Relaxed structures: Fm-3m LiBr(110) on P42/mnm SnO2(110)

3 cells of LiBr(110) on 3 of SnO2(110), with [1-1-2] along [1-10]; the film is strained by +2.0% and +0.8% in the plane and −0.6% along its normal. The learned potential PET-MAD placed the film on the substrate, for up to three pairs of terminations. DFT then relaxed up to 6 Å on each side of the interface, with the rest of the substrate held and the rest of the film rigid, and the same atoms of each slab alone.

The interface (30 Br, 30 Li, 72 O and 36 Sn atoms), relaxed in r2SCAN+rVV10:
168
Lattice="0 6.7203 0 -9.6145 0 0 0 0 51.84" pbc="T T F"
O -6.411 0 6.572
O -3.206 0 6.572
O -0.001 0 6.572
O -8.012 2.111 7.746
O -4.807 2.111 7.746
O -1.602 2.111 7.746
O -8.013 4.6 7.743
O -4.808 4.6 7.743
O -1.603 4.6 7.743
Sn -8.012 6.716 7.738
Sn -4.808 6.716 7.738
Sn -1.603 6.716 7.738
Sn -6.411 3.356 8.008
Sn -3.206 3.356 8.008
Sn -0.001 3.356 8.008
O -9.613 6.716 9.185
O -6.408 6.716 9.185
O -3.203 6.716 9.185
O -6.41 3.359 10.001
O -3.205 3.359 10.001
O -0.001 3.359 10.001
Sn -6.41 6.718 11.232
Sn -3.205 6.718 11.232
Sn 0 6.718 11.232
O -8.012 1.313 11.279
O -4.807 1.313 11.279
O -1.602 1.313 11.279
Sn -8.012 3.358 11.321
Sn -4.808 3.358 11.321
Sn -1.603 3.358 11.321
O -8.012 5.403 11.28
O -4.807 5.403 11.28
O -1.603 5.403 11.28
O -6.41 3.36 12.578
O -3.205 3.36 12.578
O 0 3.36 12.578
O -6.41 0 13.326
O -3.205 0 13.326
O 0 0 13.326
Sn -8.012 0 14.632
Sn -4.807 0 14.632
Sn -1.602 0 14.632
O -8.012 2.054 14.632
O -4.807 2.054 14.632
O -1.602 2.054 14.632
Sn -6.41 3.36 14.632
Sn -3.205 3.36 14.632
Sn 0 3.36 14.632
O -8.012 4.666 14.632
O -4.807 4.666 14.632
O -1.602 4.666 14.632
O -6.41 0 15.938
O -3.205 0 15.938
O 0 0 15.938
O -6.41 3.36 16.686
O -3.205 3.36 16.686
O 0 3.36 16.686
Sn -6.41 0 17.992
Sn -3.205 0 17.992
Sn 0 0 17.992
O -8.012 1.306 17.992
O -4.807 1.306 17.992
O -1.602 1.306 17.992
Sn -8.012 3.36 17.992
Sn -4.807 3.36 17.992
Sn -1.602 3.36 17.992
O -8.012 5.414 17.992
O -4.807 5.414 17.992
O -1.602 5.414 17.992
O -6.41 3.36 19.298
O -3.205 3.36 19.298
O 0 3.36 19.298
O -6.41 0 20.046
O -3.205 0 20.046
O 0 0 20.046
Sn -7.998 0.005 21.308
Sn -1.618 0.002 21.312
O -8.007 2.055 21.328
O -4.804 2.055 21.346
O -1.607 2.051 21.332
Sn -4.807 0.006 21.365
Sn -6.409 3.362 21.366
Sn -3.202 3.363 21.376
Sn -0.001 3.355 21.364
O -8.012 4.673 21.363
O -4.806 4.676 21.362
O -1.6 4.673 21.352
O 0.001 0.03 22.575
O -6.424 0.029 22.663
O -3.195 0.025 22.675
O -6.41 3.326 23.413
O -3.19 3.341 23.427
O 0 3.301 23.406
Sn -0.001 6.711 24.538
O -1.565 5.421 24.647
Sn -6.422 0.005 24.713
O -4.849 5.409 24.697
O -8.025 5.452 24.704
Sn -3.208 6.675 24.726
O -8.061 1.281 24.776
O -4.816 1.258 24.797
O -1.553 1.257 24.842
Sn -4.804 3.345 24.782
Sn -1.58 3.349 24.805
Sn -8.004 3.365 24.756
O -3.203 3.247 26.034
O -6.415 3.322 26.036
O -9.566 3.566 26.013
Br -3.106 6.335 27.288
Br -6.87 0.049 27.468
Li -3.105 2.11 27.5
Li -6.49 2.583 27.712
Li -9.43 4.297 27.74
Br -0.954 2.343 28.576
Br -7.323 3.794 29.789
Br -4.266 1.672 29.944
Li -5.758 6.081 29.905
Br -0.877 5.798 30.082
Li -9.199 1.285 30.292
Li -2.324 3.636 30.278
Br -7.328 0.383 31.816
Li -2.573 0.35 31.782
Li -5.782 2.687 31.778
Br -4.159 4.914 31.79
Li -8.941 4.828 31.877
Br -0.925 2.558 32.114
Li -8.935 1.489 33.826
Br -4.128 1.489 33.826
Br -7.333 3.729 33.826
Li -2.525 3.729 33.826
Li -5.73 5.969 33.826
Br -0.923 5.969 33.826
Br -7.333 0.369 35.739
Li -2.525 0.369 35.739
Li -5.73 2.609 35.739
Br -0.923 2.609 35.739
Li -8.935 4.849 35.739
Br -4.128 4.849 35.739
Li -8.935 1.489 37.651
Br -4.128 1.489 37.651
Br -7.333 3.729 37.651
Li -2.525 3.729 37.651
Li -5.73 5.969 37.651
Br -0.923 5.969 37.651
Br -7.333 0.369 39.564
Li -2.525 0.369 39.564
Li -5.73 2.609 39.564
Br -0.923 2.609 39.564
Li -8.935 4.849 39.564
Br -4.128 4.849 39.564
Li -8.945 1.485 41.367
Li -2.536 3.725 41.367
Li -5.741 5.965 41.367
Br -4.134 1.481 41.454
Br -7.338 3.722 41.454
Br -0.929 5.962 41.454
Br -7.339 0.366 43.335
Br -0.929 2.606 43.335
Br -4.134 4.846 43.335
Li -2.527 0.369 43.562
Li -5.732 2.61 43.562
Li -8.937 4.85 43.562
Li -8.932 1.503 44.93
Li -2.522 3.743 44.93
Li -5.727 5.983 44.93
Br -4.125 1.497 45.302
Br -7.33 3.737 45.302
Br -0.92 5.977 45.302

The strained slab of Fm-3m LiBr(110) alone (30 Br and 30 Li atoms), relaxed in r2SCAN+rVV10:
60
Lattice="0 6.7203 0 -9.6145 0 0 0 0 30.24" pbc="T T F"
Br -7.303 0.434 6.506
Br -0.953 2.587 6.524
Br -4.118 4.876 6.516
Li -2.579 0.324 6.901
Li -5.8 2.528 6.898
Li -9.093 4.638 6.913
Li -5.753 5.988 8.225
Li -8.918 1.453 8.271
Li -2.578 3.741 8.28
Br -4.128 1.503 8.498
Br -7.337 3.759 8.479
Br -0.916 5.971 8.479
Br -7.323 0.372 10.364
Br -0.909 2.602 10.37
Br -4.113 4.845 10.372
Li -2.522 0.375 10.457
Li -5.729 2.612 10.457
Li -8.935 4.842 10.453
Li -8.923 1.489 12.258
Br -4.116 1.489 12.258
Br -7.32 3.729 12.258
Li -2.513 3.729 12.258
Li -5.718 5.969 12.258
Br -0.911 5.969 12.258
Br -7.32 0.369 14.17
Li -2.513 0.369 14.17
Li -5.718 2.609 14.17
Br -0.911 2.609 14.17
Li -8.923 4.849 14.17
Br -4.116 4.849 14.17
Li -8.923 1.489 16.083
Br -4.116 1.489 16.083
Br -7.32 3.729 16.083
Li -2.513 3.729 16.083
Li -5.718 5.969 16.083
Br -0.911 5.969 16.083
Br -7.32 0.369 17.995
Li -2.513 0.369 17.995
Li -5.718 2.609 17.995
Br -0.911 2.609 17.995
Li -8.923 4.849 17.995
Br -4.116 4.849 17.995
Li -8.933 1.485 19.799
Li -2.524 3.725 19.799
Li -5.729 5.965 19.799
Br -4.122 1.481 19.886
Br -7.326 3.721 19.886
Br -0.917 5.962 19.886
Br -7.327 0.366 21.767
Br -0.917 2.606 21.767
Br -4.122 4.846 21.767
Li -2.515 0.369 21.994
Li -5.72 2.609 21.994
Li -8.924 4.849 21.994
Li -8.919 1.503 23.361
Li -2.51 3.743 23.361
Li -5.715 5.983 23.361
Br -4.113 1.497 23.734
Br -7.318 3.737 23.734
Br -0.908 5.977 23.734
